Relaxed surfaces of NiV11O18 (P1)

Miller indices refer to the conventional cell with roughly a = 5.5 Å, b = 7.4 Å, c = 8.6 Å, alpha = 112.7°, beta = 104.9°, gamma = 97.8°. A slab's termination, or an adsorbate's site, needn't be the most stable one. Unless it was free, the lattice is the bulk crystal's, which may come from another functional.

A (10-2) slab with S added as an adsorbate (Ni3O54SV33, net moment 55 μB), relaxed in r2SCAN with the first 48 atoms held:
91
Lattice="7.3826 0 0 2.5615 11.0175 0 0 0 24.2375" pbc="T T F"
O 6.479 2.885 6.061
O 3.923 4.197 6.137
O 2.43 6.648 6.148
O 7.262 7.884 6.143
O 5.747 10.317 6.128
O 0.6 0.54 6.157
V 0.855 2.34 6.627
V 4.796 2.515 6.56
V 4.241 5.99 6.581
V 8.077 6.141 6.607
V 7.548 9.647 6.59
V 4.003 9.856 6.599
O 5.216 0.637 7.129
O 2.778 2.032 7.104
O 1.188 4.29 7.065
O 6.119 5.745 7.061
O 4.46 7.991 7.128
O 9.435 9.384 7.141
V 3.354 0.292 7.882
V 7.023 0.277 7.924
V 2.94 3.894 7.892
V 2.592 7.61 7.922
V 6.255 7.598 7.903
Ni 6.629 4.024 7.952
O 7.537 2.092 8.404
O 4.845 3.239 8.361
O 3.467 5.759 8.365
O 8.179 6.924 8.396
O 6.776 9.454 8.378
O 4.132 10.614 8.391
O 3.865 0.848 9.71
O 2.413 3.355 9.726
O 5.751 7 9.687
O 3.095 8.188 9.746
O 7.174 4.546 9.785
O 9.072 10.707 9.759
V 4.34 2.689 10.122
V 3.986 6.368 10.142
V 8.013 2.731 10.168
V 7.612 6.371 10.217
V 7.276 10.036 10.183
V 3.62 10.057 10.186
O 7.863 8.286 10.842
O 5.378 9.717 10.838
O 1.168 0.964 10.902
O 6.133 2.327 10.884
O 4.509 4.604 10.873
O 2.062 5.961 10.86
V 2.961 0.572 11.595
V 6.668 0.564 11.604
V 2.619 4.236 11.558
V 6.296 4.26 11.62
V 2.205 7.874 11.57
Ni 5.874 7.951 11.598
O 3.474 2.436 12.026
O 4.088 7.226 12.018
O 2.718 9.751 12.023
O 7.433 10.922 12.045
O 0.84 3.588 12.054
O 6.808 6.046 12.065
O 5.786 3.617 13.294
O 4.984 10.996 13.339
O 7.191 1.178 13.375
O 3.123 4.827 13.35
O 9.057 7.344 13.35
O 6.43 8.5 13.399
V 3.644 6.66 13.814
V 7.258 6.671 13.849
V 4.058 2.976 13.88
V 7.666 3.078 13.853
V 3.206 10.327 13.853
V 6.842 10.359 13.852
O 4.539 1.249 14.543
O 2.042 2.719 14.638
O 5.428 6.322 14.638
O 3.773 8.595 14.591
O 8.672 9.994 14.586
O 7.792 4.935 14.668
V 2.336 4.639 15.139
V 9.176 8.153 15.121
Ni 2.535 0.873 15.168
V 6.452 1.001 15.167
V 5.684 8.377 15.162
O 4.181 3.969 15.482
O 2.645 6.42 15.547
O 0.71 0.231 15.573
O 6.673 2.765 15.561
O 7.463 7.674 15.597
O 5.984 10.083 15.618
V 5.972 4.636 15.652
S 6.198 5.233 17.59
